Relaxed structures: amorphous SiO2/HfO2 with an oxide layer of 50% Eu and 50% Ga

Each slab has the added oxide between SiO2 below and HfO2 above. Learned potentials melted, quenched and relaxed it. DFT then relaxed only its middle, for up to 12 steps.

A slab (Eu4Ga4Hf24O108Si24), relaxed in r2SCAN:
164
Lattice="10.5 0 0 0 10.5 0 0 0 29" pbc="T T F"
O 7.79 6.24 5.383
O 4.939 6.402 5.435
O 10.41 6.859 5.373
O 6.233 4.165 5.608
O 9.533 4.225 5.713
O 0.733 9.463 5.744
O 2.525 7.428 5.758
O 2.498 0.951 5.923
Si 6.339 5.727 5.938
O 10.414 1.648 6.03
O 7.831 2.153 6.005
Si 9.263 5.832 5.966
Si 0.988 7.881 6.093
O 5.089 1.95 6.167
Si 1.001 0.464 6.371
Si 9.294 2.764 6.439
Si 6.422 2.822 6.476
Si 3.802 6.824 6.55
Si 3.625 1.691 6.835
O 2.949 3.075 7.321
O 6.349 5.993 7.545
O 4.55 7.909 7.515
O 3.467 5.588 7.583
O 9.305 6.053 7.59
O 0.857 7.606 7.696
O 1.061 4.887 7.933
O 0.977 0.293 7.977
O 7.126 8.416 8.02
O 3.947 0.714 8.068
O 9.174 3.035 8.063
O 6.599 3.22 8.063
Si 2.572 4.368 8.196
Si 0.24 6.236 8.326
Si 5.906 7.375 8.25
O 9.079 9.995 8.708
O 6.504 0.295 8.813
Si 7.905 3.385 9.04
Si 7.565 9.588 9.039
Si 4.974 0.737 9.33
Si 0.092 10.338 9.257
O 2.979 4.188 9.733
O 8.308 4.695 9.9
O 10.482 6.107 9.901
O 5.845 7.136 9.881
O 4.773 2.225 9.986
O 0.512 8.978 10.047
O 7.798 2.213 10.146
O 0.409 0.996 10.354
O 4.349 10.183 10.386
Si 9.759 4.839 10.604
O 7.373 9.107 10.576
O 0.18 3.515 10.662
Si 3.796 3.253 10.789
Si 6.418 7.932 11.207
Si 0.861 2.198 11.328
O 2.521 2.378 11.465
Si 0.888 8.723 11.597
Si 7.557 1.886 11.708
O 4.618 4.163 11.828
O 2.384 9.243 11.812
Si 3.963 9.561 11.822
O 6.226 1.022 11.99
O 0.995 7.154 11.967
O 5.069 8.385 12.027
O 9.63 5.229 12.178
O 8.77 1.042 12.28
O 7.414 7.3 12.336
O 7.397 3.338 12.483
O 10.232 9.285 12.61
O 0.539 1.925 12.905
Si 0.253 6.172 12.963
O 3.982 10.445 13.192
Ga 5.708 3.731 13.272
Ga 8.741 8.203 13.265
O 1.351 5.139 13.525
Ga 5.507 0.877 13.64
O 4.605 2.458 13.926
Hf 9.631 0.551 13.997
Eu 2.518 1.667 14.047
O 9.742 6.819 14.046
Eu 8.74 4.182 14.247
O 8.332 9.484 14.499
O 8.703 2.058 14.897
O 6.662 3.988 14.935
O 0.841 0.306 15.109
Si 1.505 4.827 15.12
O 6.197 0.688 15.276
O 2.539 3.61 15.303
O 0.001 4.511 15.647
O 2.011 6.115 15.923
O 3.156 1.25 16.195
Hf 7.11 2.272 16.307
Eu 6.784 9.344 16.359
Ga 1.852 0.037 16.666
O 7.924 0.619 17.188
Hf 3.397 3 17.183
O 5.022 7.996 17.152
O 2.351 8.844 17.19
Hf 3.229 6.984 17.258
O 8.332 3.403 17.388
O 4.123 5.012 17.405
O 5.43 2.576 17.621
O 1.501 3.297 17.827
Eu 0.228 5.196 17.873
O 8.31 8.64 17.879
O 1.199 0.267 18.399
O 5.365 10.358 18.362
O 1.366 6.967 18.471
O 8.873 5.729 18.835
Hf 8.483 0.038 19.008
O 3.249 1.838 18.97
O 3.826 6.918 19.187
Hf 5.111 8.53 19.229
Hf 1.502 8.829 19.172
O 9.754 1.561 19.288
Hf 8.449 3.292 19.345
Hf 4.961 5.232 19.265
Hf 5.216 1.527 19.353
Hf 1.213 2.164 19.41
O 6.378 6.841 19.367
Hf 8.247 7.439 19.452
O 7.217 1.558 19.567
O 10.404 3.894 19.832
O 10.061 9.165 19.827
O 6.647 4.14 19.864
O 3.466 4.212 19.931
O 3.307 9.377 19.902
O 6.997 9.285 19.95
O 1.542 2.758 21.479
O 5.04 2.757 21.479
O 8.541 2.757 21.48
O 1.539 8.007 21.48
O 5.041 8.008 21.482
O 8.541 8.008 21.482
O 1.542 0.033 21.675
O 5.043 0.032 21.674
O 8.54 0.031 21.679
O 1.544 5.283 21.672
O 5.04 5.282 21.675
O 8.542 5.281 21.678
Hf 3.292 4.168 21.963
Hf 6.79 4.169 21.963
Hf 10.293 4.169 21.963
Hf 3.291 9.419 21.964
Hf 6.791 9.418 21.968
Hf 10.291 9.418 21.966
Hf 1.543 1.505 23.062
Hf 5.042 1.503 23.062
Hf 8.541 1.504 23.064
Hf 1.543 6.753 23.062
Hf 5.041 6.753 23.064
Hf 8.542 6.753 23.064
O 3.291 2.796 23.435
O 6.787 2.795 23.434
O 10.292 2.795 23.433
O 3.288 8.047 23.434
O 6.791 8.046 23.439
O 10.291 8.043 23.437
O 3.293 0.356 23.488
O 6.79 0.356 23.493
O 10.292 0.356 23.489
O 3.292 5.606 23.491
O 6.79 5.607 23.488
O 10.294 5.603 23.488

A slab (Eu4Ga4Hf24O108Si24), relaxed in r2SCAN:
164
Lattice="10.5 0 0 0 10.5 0 0 0 29" pbc="T T F"
O 7.074 5.351 5.291
O 8.519 3.264 5.362
O 4.987 6.878 5.451
O 9.658 9.838 5.482
O 0.181 1.954 5.63
O 0.359 4.674 5.642
O 5.812 2.971 5.729
O 2.232 6.563 5.721
O 10.15 7.222 5.653
O 7.643 7.976 5.731
O 3.707 4.437 5.765
Si 6.57 6.749 5.941
Si 7.146 3.866 5.959
Si 9.993 3.36 6.053
Si 3.713 6.039 6.113
Si 0.732 6.16 6.222
Si 9.18 8.419 6.158
Si 0.029 0.477 6.282
O 3.584 1.677 6.374
Si 4.358 3.107 6.463
O 1.559 10.446 6.49
Si 2.772 0.63 7.332
O 6.54 6.491 7.529
O 7.267 3.893 7.584
O 9.779 0.637 7.726
O 9.819 3.483 7.665
O 3.912 6.239 7.717
O 9.44 8.628 7.777
O 0.684 6.24 7.852
O 3.672 9.899 7.934
O 4.418 3.445 8.033
Si 8.556 4.02 8.539
Si 5.299 6.483 8.541
O 2.139 1.494 8.56
Si 9.726 9.904 8.803
O 8.817 5.601 8.862
Si 5.34 3.701 9.281
Si 10.404 6.022 9.271
O 4.848 7.775 9.346
Si 4.446 9.345 9.34
O 5.949 9.937 9.412
O 5.594 5.237 9.57
O 0.612 10.201 9.631
O 8.238 3.122 9.833
O 8.476 10.148 9.774
Si 1.248 1.202 9.864
O 0.139 7.538 9.948
O 0.088 2.22 10.273
O 5.527 2.588 10.301
O 0.419 4.985 10.353
Si 7.12 9.698 10.568
O 3.593 9.482 10.764
O 2.398 1.398 10.976
Si 9.261 2.695 11.062
O 7.606 8.219 11.133
Si 0.673 7.616 11.475
O 6.519 10.491 11.808
O 8.673 1.442 11.906
O 1.85 6.584 11.918
O 1.227 9.08 11.931
O 9.17 3.844 12.168
Si 2.774 9.552 12.171
Eu 6.41 2.071 12.281
O 4.88 6.528 12.255
O 9.872 7.127 12.339
Si 2.59 1.848 12.529
Si 8.359 7.795 12.524
Eu 0.518 4.744 12.716
O 4.066 2.487 12.829
O 1.369 2.719 13.022
O 2.759 0.344 13.13
O 6.016 4.327 13.079
O 7.524 6.541 13.107
Ga 3.264 6.608 13.094
Si 6.044 5.957 13.22
O 3.342 8.556 13.411
O 8.6 8.992 13.547
Eu 9.076 0.522 13.845
Ga 4.397 3.917 13.948
O 2.921 4.989 14.026
O 7.069 1.333 14.442
O 5.468 6.222 14.73
O 2.02 7.122 14.85
Si 2.732 8.564 15.034
O 0.071 4.757 15.174
O 1.62 9.624 15.445
O 10.334 1.378 15.607
O 5.09 3.462 15.578
Hf 1.746 5.507 16.003
O 4.067 8.392 15.966
Hf 6.315 1.926 16.134
Ga 5.816 7.193 16.166
O 1.84 3.401 16.355
Hf 10.19 3.208 16.474
O 6.892 8.612 16.461
O 8.011 3.034 16.569
Ga 0.773 0.163 16.738
O 4.392 1.292 16.669
Hf 3.671 3.177 17.111
O 3.417 5.254 17.241
O 6.296 6.008 17.623
O 6.633 0.545 17.687
O 1.104 6.388 17.703
Eu 4.494 9.703 17.748
O 9.369 4.787 17.777
O 9.638 10.449 17.779
O 2.277 0.156 17.852
Hf 7.909 9.274 18.041
O 5.756 3.048 18.177
Hf 7.45 4.271 18.151
O 0.206 2.418 18.265
O 9.101 7.84 18.594
O 3.93 7.602 18.865
O 2.996 3.059 18.958
Hf 2.765 5.992 19.047
Hf 9.853 6.156 19.123
O 6.275 8.66 19.058
Hf 9.615 1.273 19.403
O 7.992 2.7 19.423
Hf 2.501 1.283 19.476
Hf 6.328 1.528 19.454
Hf 5.821 6.801 19.462
O 4.408 0.511 19.76
O 7.787 5.538 19.794
O 7.887 0.138 19.874
O 0.796 0.366 20.032
O 4.47 5.334 19.95
O 1.006 5.425 19.996
O 2.634 1.402 21.56
O 6.139 1.398 21.56
O 9.637 1.401 21.563
O 6.139 6.649 21.557
O 9.64 6.65 21.557
O 2.634 6.652 21.562
O 2.637 4.123 21.757
O 6.137 4.121 21.75
O 9.638 4.121 21.759
O 2.636 9.374 21.759
O 6.138 9.37 21.753
O 9.636 9.373 21.754
Hf 0.888 5.238 22.045
Hf 4.387 5.237 22.041
Hf 7.888 5.236 22.04
Hf 0.885 10.488 22.046
Hf 4.388 10.486 22.042
Hf 7.887 10.488 22.044
Hf 2.637 2.65 23.146
Hf 6.137 2.651 23.143
Hf 9.636 2.65 23.149
Hf 2.636 7.901 23.147
Hf 6.138 7.899 23.143
Hf 9.636 7.899 23.143
O 0.887 1.356 23.52
O 4.386 1.354 23.515
O 7.888 1.355 23.519
O 0.885 6.605 23.52
O 4.389 6.603 23.515
O 7.888 6.605 23.513
O 0.887 3.798 23.573
O 4.388 3.796 23.568
O 7.883 3.798 23.57
O 0.884 9.048 23.571
O 4.388 9.045 23.57
O 7.886 9.047 23.57

A slab (Eu4Ga4Hf24O108Si24), relaxed in r2SCAN:
164
Lattice="10.5 0 0 0 10.5 0 0 0 29" pbc="T T F"
O 1.726 0.815 5.358
O 8.563 4.352 5.412
O 8.873 7.211 5.491
O 9.904 9.843 5.479
O 4.494 1.259 5.557
O 7.326 1.817 5.682
O 9.898 2.016 5.716
O 2.766 3.223 5.739
Si 0.227 0.651 6.02
O 5.592 3.574 5.963
O 6.58 5.995 6.02
Si 2.967 1.622 6.05
Si 8.563 2.838 6.097
Si 8.208 5.837 6.067
Si 5.797 2.002 6.225
O 1.761 5.754 6.244
Si 9.53 8.482 6.307
Si 2.728 4.519 6.693
Si 5.654 4.928 6.829
O 0.451 7.987 6.861
O 4.114 5.325 6.954
Si 1.43 6.865 7.395
O 8.553 8.902 7.52
O 0.432 0.506 7.636
O 2.876 1.287 7.644
O 8.64 5.703 7.638
O 8.455 3.114 7.711
O 5.712 1.647 7.796
O 2.737 7.598 8.025
O 2.188 3.916 8.108
O 6.353 4.644 8.275
Si 7.969 4.474 8.485
Si 1.719 0.686 8.619
O 0.811 6.047 8.647
O 6.681 10.021 8.938
Si 8.082 9.222 9.017
O 2.448 9.901 9.156
Si 5.97 0.916 9.263
Si 1.899 4.979 9.366
Si 2.737 8.378 9.427
O 7.691 7.722 9.53
O 1.204 1.549 9.889
O 3.335 5.565 9.938
O 4.568 0.724 10.061
O 8.352 4.519 10.051
O 4.16 8.023 10.073
O 8.924 10.021 10.143
O 7.024 1.317 10.492
O 1.608 8.088 10.59
O 1.182 4.387 10.67
Si 4.193 6.605 10.896
O 5.818 6.497 11.025
Si 7.072 7.529 11.001
Si 7.792 0.05 11.269
Si 1.343 1.396 11.504
Si 4.075 0.515 11.607
Si 8.267 4.916 11.626
O 7.004 9.056 11.613
O 8.184 6.591 11.791
O 2.91 1.622 11.874
Si 1.783 9.025 11.937
O 0.875 10.39 11.941
O 3.316 9.6 11.984
Si 0.753 4.165 12.209
O 0.556 2.546 12.337
O 9.758 4.837 12.378
O 3.567 6.626 12.37
O 7.285 4.112 12.541
O 8.478 0.535 12.611
O 5.324 0.661 12.573
O 1.378 8.031 13.136
O 1.582 4.835 13.415
Eu 9.704 7.04 13.668
Hf 2.663 6.686 14.135
Ga 5.501 0.331 14.313
Ga 8.678 10.342 14.294
Eu 7.518 3.28 14.583
O 6.921 9.65 14.561
O 4.866 6.945 14.823
O 7.93 7.002 14.79
O 9.91 9.054 14.811
O 5.86 1.995 15.074
O 8.88 1.415 15.185
O 3.473 5.036 15.215
O 0.702 6.467 15.242
Ga 6.455 7.933 15.177
O 4.262 0.019 15.614
O 6.314 4.802 15.713
O 2.499 8.145 15.741
Si 4.902 5.598 15.797
Eu 1.505 4.185 15.941
Hf 0.529 8.429 16.378
O 3.183 2.67 16.818
O 5.628 8.459 16.787
Hf 5.145 1.587 16.94
O 8.089 3.327 16.861
Hf 3.726 9.126 17.056
Hf 8.729 1.459 17.225
O 0.336 2.483 17.344
O 4.892 5.696 17.441
O 1.566 9.905 17.429
O 6.873 0.667 17.466
O 9.464 9.907 17.498
O 2.209 5.315 17.603
Hf 7.014 4.76 17.932
O 0.184 7.164 17.925
Hf 2.079 1.386 18.041
O 7.843 6.637 18.006
O 3.912 0.429 18.119
O 5.503 3.173 18.094
Eu 7.263 8.933 18.236
Hf 3.719 4.15 18.506
O 3.561 7.84 18.618
O 2.16 3.095 19.131
O 8.832 4.503 19.085
Hf 1.973 6.697 19.139
O 9.115 1.559 19.203
Hf 10.401 3.182 19.388
Hf 9.361 6.527 19.401
Hf 10.272 9.931 19.421
Ga 4.998 6.785 19.611
O 6.147 5.223 19.741
O 8.902 8.485 19.735
O 0.986 1.128 19.778
O 3.461 5.535 19.836
O 0.63 5.213 19.854
O 6.05 8.293 19.874
O 1.079 8.454 19.916
O 4.872 3.213 21.522
O 10.122 3.213 21.515
O 4.87 6.716 21.522
O 10.12 6.715 21.517
O 4.869 10.214 21.523
O 10.12 10.213 21.517
O 2.151 3.214 21.715
O 7.399 3.215 21.719
O 2.149 6.714 21.716
O 7.397 6.717 21.72
O 2.147 10.215 21.716
O 7.397 10.215 21.719
Hf 1.037 1.465 22
Hf 6.286 1.466 22.007
Hf 1.038 4.963 22
Hf 6.287 4.965 22.006
Hf 1.036 8.464 22
Hf 6.284 8.466 22.009
Hf 3.622 3.213 23.106
Hf 8.875 3.214 23.104
Hf 3.62 6.713 23.106
Hf 8.873 6.715 23.103
Hf 3.619 10.214 23.107
Hf 8.873 10.214 23.103
O 2.475 1.465 23.529
O 4.917 1.464 23.479
O 7.728 1.465 23.532
O 10.168 1.465 23.471
O 2.476 4.964 23.53
O 4.917 4.964 23.476
O 7.729 4.967 23.531
O 10.169 4.962 23.471
O 2.475 8.464 23.528
O 4.916 8.464 23.481
O 7.728 8.466 23.532
O 10.168 8.465 23.474

A slab (Eu4Ga4Hf24O108Si24), relaxed in r2SCAN:
164
Lattice="10.5 0 0 0 10.5 0 0 0 29" pbc="T T F"
O 9.453 1.031 5.358
O 2.692 1.472 5.37
O 0.976 9.902 5.35
O 3.424 9.337 5.543
O 3.265 4.152 5.593
O 4.354 6.725 5.616
O 9.105 8.671 5.557
O 8.498 3.562 5.739
Si 9.963 10.041 5.869
O 0.69 3.065 5.988
O 5.934 4.643 6.028
Si 2.359 10.477 5.965
Si 2.338 2.895 6.12
O 8.193 6.123 6.083
Si 9.647 2.476 6.153
Si 4.397 5.188 6.231
Si 4.208 8.184 6.363
Si 7.524 4.675 6.468
O 5.645 8.907 6.642
Si 8.807 7.499 6.69
O 9.979 10.101 7.492
O 2.252 0.192 7.597
O 10.143 7.243 7.553
O 9.347 2.107 7.716
O 2.799 2.696 7.677
O 3.351 7.867 7.716
O 7.481 0.161 7.843
O 3.961 5.355 7.799
O 7.769 8.031 7.797
Si 6.704 9.219 7.827
O 7.533 4.379 8.054
Si 9.003 0.622 8.273
Si 2.952 1.328 8.542
Si 3.072 6.487 8.552
O 1.5 6.109 8.685
O 4.458 0.77 8.805
Si 10.477 6.418 8.899
O 9.711 5.016 9.071
O 5.991 9.136 9.261
Si 8.143 4.854 9.476
O 9.269 0.339 9.79
O 2.047 1.483 9.924
Si 5.028 10.254 9.934
O 7.586 6.261 10.018
O 3.686 6.794 10.067
O 10.287 7.209 10.29
O 7.903 3.734 10.638
O 3.941 9.36 10.697
O 10.199 2.728 10.795
O 5.901 0.697 10.874
Si 1.057 1.896 11.165
Ga 7.676 7.586 11.209
Si 4.214 7.81 11.243
Si 9.293 0.022 11.347
Si 8.843 2.914 11.66
O 5.87 7.712 11.686
O 8.523 9.161 11.678
O 0.287 0.536 11.838
Si 0.312 6.951 11.828
O 8.204 1.284 11.862
O 1.149 5.554 12.049
O 1.845 2.923 12.123
Si 6.485 1.19 12.269
O 0.874 8.324 12.312
O 9.296 6.593 12.569
O 6.105 2.644 12.714
O 3.582 7.82 12.716
Si 2.101 4.42 12.778
O 3.655 4.73 12.78
O 8.97 3.312 13.183
O 6.25 0.026 13.368
Eu 5.392 8.296 13.993
Eu 1.821 9.258 14.082
Eu 5.149 3.998 14.197
Si 9.422 6.476 14.227
O 2.096 0.975 14.308
O 1.677 4.233 14.394
O 0.378 7.078 14.659
O 7.992 7.119 14.705
O 8.499 0.78 14.957
O 9.606 5.029 15.014
Ga 6.688 0.481 15.145
O 7.18 4.627 15.131
O 3.735 9.127 15.123
Hf 8.543 3.08 15.167
O 5.506 6.433 15.222
O 6.487 2.311 15.436
Hf 2.036 2.385 15.543
Ga 0.833 5.486 15.699
Si 7.023 6.145 15.681
O 10.34 2.122 15.913
O 3.982 2.935 15.859
O 6.207 9.445 15.95
O 0.605 9.606 16.08
Hf 9.562 0.127 16.483
Ga 4.437 9.446 16.807
O 1.276 4.083 16.907
O 8.678 3.474 17.209
O 7.533 6.414 17.202
Hf 5.396 2.384 17.297
O 0.813 6.487 17.332
O 1.759 1.567 17.439
O 4.233 0.667 17.59
O 6.965 1.176 17.647
O 3.007 8.408 17.614
O 8.945 9.041 17.657
Hf 0.078 2.812 17.913
O 6.083 4.254 18.023
Eu 0.884 8.545 18.098
O 3.365 4.998 18.262
O 5.448 8.646 18.332
O 9.749 0.997 18.399
Hf 7.355 8.188 18.554
Hf 8.048 4.77 18.726
Hf 1.501 5.207 18.752
O 10.055 4.511 18.987
Hf 2.91 1.333 19.068
O 4.493 2.59 19.196
Hf 7.979 1.176 19.284
Hf 3.816 8.037 19.399
Hf 4.737 4.639 19.505
O 1.688 3.017 19.577
O 7.608 6.546 19.678
O 1.974 6.895 19.718
O 2.288 9.975 19.677
O 7.486 3.071 19.778
O 7.337 9.895 19.775
O 4.923 6.542 19.882
O 3.364 1.294 21.374
O 8.615 1.294 21.376
O 3.364 4.788 21.372
O 8.613 4.79 21.377
O 3.362 8.293 21.37
O 8.611 8.292 21.375
O 0.836 1.297 21.57
O 6.086 1.289 21.564
O 0.834 4.792 21.568
O 6.085 4.786 21.569
O 0.834 8.293 21.57
O 6.084 8.288 21.566
Hf 1.953 3.045 21.858
Hf 7.203 3.038 21.857
Hf 1.948 6.542 21.854
Hf 7.199 6.538 21.858
Hf 1.95 10.044 21.856
Hf 7.201 10.04 21.857
Hf 4.618 1.288 22.958
Hf 9.867 1.294 22.961
Hf 4.615 4.786 22.958
Hf 9.866 4.791 22.961
Hf 4.612 8.287 22.955
Hf 9.863 8.291 22.96
O 3.323 3.042 23.334
O 8.572 3.042 23.334
O 3.318 6.543 23.325
O 8.568 6.545 23.332
O 3.32 10.039 23.329
O 8.569 10.042 23.332
O 0.515 3.045 23.387
O 5.765 3.035 23.383
O 0.511 6.541 23.383
O 5.76 6.536 23.381
O 0.511 10.044 23.382
O 5.762 10.038 23.379

A slab (Eu4Ga4Hf24O108Si24), relaxed in r2SCAN:
164
Lattice="10.5 0 0 0 10.5 0 0 0 29" pbc="T T F"
O 9.097 1.572 5.215
O 8.231 4.339 5.303
O 7.171 6.848 5.305
O 8.261 9.441 5.361
O 0.413 10.182 5.604
Si 9.341 0.075 5.866
Si 8.939 3.014 6.007
O 5.529 4.785 5.975
Si 7.1 5.345 5.985
Si 7.196 8.347 5.993
O 5.653 8.899 6.011
O 3.192 10.084 5.956
O 5.599 0.946 6.189
O 2.897 3.779 6.428
O 10.487 3.394 6.518
Si 4.717 10.113 6.576
Si 1.708 10.411 6.588
O 1.726 1.472 7.026
O 7.702 2.66 7.03
Si 4.393 4.19 7.034
Si 1.526 3.075 7.092
Si 6.295 1.896 7.327
O 9.164 0.213 7.484
O 7.541 5.536 7.545
O 7.702 8.119 7.522
O 5.116 2.912 7.73
O 1.435 9.415 7.844
O 4.487 10.1 8.185
O 4.138 5.215 8.267
O 6.744 0.899 8.519
Si 7.386 6.855 8.489
O 1.603 3.578 8.625
Si 8.28 0.438 8.804
O 3.17 7.611 8.935
O 5.848 6.997 8.988
Si 2.163 8.87 9.215
Si 4.303 6.464 9.29
O 8.557 6.798 9.588
O 8.049 9.571 9.694
O 9.796 3.99 9.849
Si 4.491 10.351 9.803
O 8.919 1.416 9.918
Si 0.798 3.419 9.996
O 2.941 10.017 10.079
O 0.929 8.554 10.21
O 0.807 1.83 10.447
O 4.924 1.246 10.502
O 5.467 9.229 10.456
O 4.047 5.985 10.807
Si 6.997 9.392 10.935
Ga 8.421 3.804 11.011
O 6.867 2.927 11.13
Si 9.97 1.305 11.154
O 1.632 4.114 11.182
Si 8.662 6.989 11.174
Si 6.057 1.622 11.64
O 7.429 7.982 11.648
Si 0.457 8.905 11.716
O 7.065 0.275 11.806
O 8.468 5.499 11.806
O 10.07 10.335 11.806
O 9.917 7.658 11.938
O 9.443 2.537 12.243
Si 4.177 5.839 12.449
Si 2.07 3.555 12.641
O 5.679 5.445 12.768
O 2.278 2.017 12.928
O 1.518 9.068 12.877
O 5.369 1.782 13.071
O 3.181 4.649 13.106
O 3.718 7.182 13.184
O 0.777 3.926 13.68
Eu 7.397 6.028 13.799
Si 9.89 3.038 13.861
Ga 2.465 8.066 14.123
O 10.052 1.609 14.54
O 7.508 8.185 14.546
O 8.916 4.143 14.556
Si 5.667 1.671 14.69
Eu 1.882 0.81 14.78
Eu 8.645 10.178 14.762
O 6.702 0.482 14.994
O 6.357 3.053 15.139
O 1.357 6.921 15.108
O 3.204 9.379 15.197
O 4.221 1.418 15.448
O 0.299 9.576 15.425
Eu 2.073 4.779 15.615
O 6.372 5.982 15.778
O 1.959 2.603 16.124
O 4.072 4.156 16.081
O 9.051 6.626 16.127
Ga 5.911 4.306 16.374
Ga 9.086 4.799 16.4
Hf 7.143 7.673 16.423
Hf 0.23 7.958 16.46
O 8.645 9.077 16.866
O 0.274 4.664 17.09
Hf 3.766 9.562 17.108
Hf 3.649 2.458 17.165
O 7.638 4.192 17.327
O 5.299 8.206 17.274
O 2.153 8.149 17.389
O 2.481 0.598 17.599
O 5.135 0.642 17.765
O 5.324 4.036 18.256
O 2.571 4.225 18.297
O 7.373 7.476 18.524
O 10.394 8.011 18.537
O 8.17 0.342 18.728
Hf 8.665 8.925 18.865
Hf 0.608 4.325 19.069
O 3.716 9.083 19.215
Hf 6.378 0.778 19.256
Hf 7.301 4.344 19.345
O 9.207 4.505 19.334
Hf 5.343 7.728 19.282
O 3.717 2.26 19.442
O 3.697 6.488 19.405
Hf 1.958 7.846 19.37
Hf 2.225 0.916 19.563
Hf 3.983 4.474 19.637
O 0.985 2.448 19.899
O 6.562 2.611 20.025
O 6.085 5.849 20.022
O 1.12 6.024 19.977
O 6.307 9.418 20.003
O 1.221 9.656 20.027
O 2.442 0.786 21.621
O 7.694 0.794 21.628
O 2.444 4.29 21.622
O 7.695 4.284 21.628
O 2.444 7.788 21.626
O 7.693 7.788 21.627
O 5.166 0.789 21.817
O 10.415 0.788 21.816
O 5.167 4.287 21.82
O 10.417 4.29 21.819
O 5.168 7.788 21.821
O 10.415 7.789 21.82
Hf 1.031 2.539 22.103
Hf 6.284 2.538 22.113
Hf 1.032 6.039 22.108
Hf 6.281 6.037 22.11
Hf 1.031 9.539 22.107
Hf 6.281 9.54 22.108
Hf 3.695 0.787 23.206
Hf 8.947 0.788 23.211
Hf 3.695 4.286 23.209
Hf 8.947 4.287 23.212
Hf 3.696 7.787 23.21
Hf 8.946 7.788 23.21
O 2.401 2.539 23.576
O 4.842 2.536 23.635
O 7.652 2.541 23.59
O 10.095 2.537 23.632
O 2.401 6.039 23.583
O 4.842 6.037 23.635
O 7.652 6.039 23.583
O 10.093 6.038 23.634
O 2.401 9.542 23.581
O 4.842 9.538 23.632
O 7.651 9.542 23.581
O 10.093 9.538 23.634

A slab (Eu4Ga4Hf24O108Si24), relaxed in r2SCAN:
164
Lattice="10.5 0 0 0 10.5 0 0 0 29" pbc="T T F"
O 8.393 4.509 5.217
O 8.244 7.063 5.207
O 7.973 9.884 5.291
O 0.347 5.81 5.428
O 7.394 2.097 5.559
O 5.726 4.216 5.692
O 3.001 4.612 5.721
Si 9.213 5.822 5.743
O 9.852 1.128 5.895
Si 7.237 3.66 5.995
Si 8.273 8.459 6.048
Si 8.248 0.815 6.067
O 0.649 3.451 6.138
Si 1.443 4.853 6.231
O 4.195 2.248 6.328
Si 4.308 3.884 6.415
O 9.821 8.393 6.485
Si 0.405 1.994 6.775
O 1.873 1.411 7.026
O 1.326 9.439 7.295
Si 3.43 1.327 7.415
O 9.158 5.789 7.37
O 7.431 8.527 7.463
O 3.8 10.243 7.52
O 7.784 0.582 7.621
O 7.485 3.846 7.608
O 1.698 5.361 7.762
Si 0.031 8.687 7.888
O 4.382 4.26 8.019
O 3.086 7.684 8.082
Si 2.68 9.255 8.143
O 10.147 2.132 8.17
Si 8.338 4.94 8.466
Si 7.905 9.722 8.502
Si 1.965 6.646 8.701
O 0.535 7.417 8.758
O 9.495 9.501 8.832
O 3.798 1.893 8.887
Si 4.702 3.175 9.218
O 7.376 5.925 9.4
O 6.192 2.661 9.492
O 9.353 4.232 9.486
Si 9.965 2.749 9.687
O 2.378 9.564 9.694
O 7.029 10.021 9.804
O 2.575 6.088 10.057
Ga 7.01 1.274 10.285
O 8.862 1.868 10.546
O 4.121 3.765 10.6
O 0.715 2.96 10.742
Si 6.803 6.397 10.856
O 5.53 7.434 10.983
Si 2.497 9.351 11.287
O 6.251 5.039 11.593
Si 2.316 6.26 11.636
O 4.068 9.616 11.645
O 7.971 7.037 11.779
O 1.314 10.298 11.845
Si 4.775 4.478 11.857
O 0.989 5.394 11.925
O 2.147 7.845 11.851
O 9.288 9.261 12.006
O 6.865 1.49 12.126
Si 0.802 3.792 12.176
Si 5.146 8.509 12.21
O 3.639 5.543 12.352
Ga 8.637 2.084 12.512
O 6.597 9.183 12.58
Si 8.056 8.414 12.661
O 9.765 3.666 12.793
Si 0.005 10.021 12.774
O 4.809 3.527 13.194
O 9.895 0.975 13.272
O 1.855 3.369 13.323
O 4.509 7.894 13.542
Ga 5.967 2.14 13.635
O 7.564 2.935 14.048
O 0.502 9.322 14.119
O 8.285 8.245 14.238
O 2.249 6.076 14.449
Hf 3.286 4.414 14.458
Hf 9.033 4.109 14.682
O 2.802 0.555 14.762
O 5.532 0.893 14.868
O 9.185 5.852 15.284
Hf 3.508 7.448 15.29
Eu 0.69 0.879 15.409
Eu 10.3 7.721 15.538
Si 4.114 0.388 15.607
O 4.61 5.827 15.576
Eu 7.079 9.521 15.697
O 3.76 3.199 15.878
O 4.61 9.318 15.922
O 9.791 2.977 15.994
O 9.147 10.066 16.246
O 1.871 7.709 16.328
O 3.997 0.895 17.191
O 1.179 10.083 17.172
O 1.163 2.053 17.274
O 6.266 4.128 17.442
O 6.79 7.765 17.501
O 6.471 0.207 17.578
Hf 5.354 6.011 17.589
Hf 4.577 2.942 17.701
O 4.077 7.573 17.729
O 9.981 7.857 17.863
Ga 9.938 9.769 17.913
Hf 10.237 3.211 18.009
O 0.901 4.723 18.192
O 3.763 4.775 18.15
Hf 4.898 9.415 18.19
Eu 1.88 7.986 18.497
O 8.588 5.453 18.587
Hf 2.01 0.903 18.684
O 8.407 2.422 18.691
Hf 8.276 7.384 18.935
O 3.186 9.769 19.035
O 3.209 2.503 19.098
O 8.555 9.72 19.219
Hf 7.254 0.755 19.294
Hf 7.281 4.149 19.353
O 5.891 2.508 19.495
Hf 2.308 4.342 19.521
O 5.847 5.748 19.452
O 0.623 10.06 19.487
O 0.746 2.496 19.738
O 5.868 9.636 19.889
O 1.861 6.313 20.022
O 7.37 7.013 20.7
O 9.691 7.805 20.729
O 8.945 3.847 20.993
O 3.937 4.294 21.192
O 6.568 0.913 21.301
O 9.275 1.017 21.33
O 6.465 4.359 21.311
O 4.004 7.764 21.317
Hf 10.362 9.824 21.267
O 3.954 0.915 21.352
O 1.183 4.387 21.535
Hf 0.513 6.383 21.518
Hf 5.444 2.641 21.688
Hf 5.55 6.174 21.718
Hf 0.112 2.585 21.795
O 1.255 0.728 21.86
Hf 5.351 9.854 22.031
O 1.276 8.332 22.065
Hf 8.126 7.596 22.39
O 6.15 8.122 22.52
Hf 8.037 4.287 22.713
O 9.429 6.02 22.726
Hf 2.731 4.39 22.837
O 8.865 9.495 22.828
Hf 7.905 0.974 22.866
Hf 2.83 1.11 22.999
Hf 2.971 7.736 22.975
O 4.077 2.711 23.228
O 6.798 2.726 23.196
O 4.156 6.002 23.237
O 6.999 5.961 23.215
O 9.273 2.644 23.348
O 1.701 6.145 23.279
O 1.6 2.72 23.4
O 3.532 9.691 23.423
O 6.288 0.031 23.606
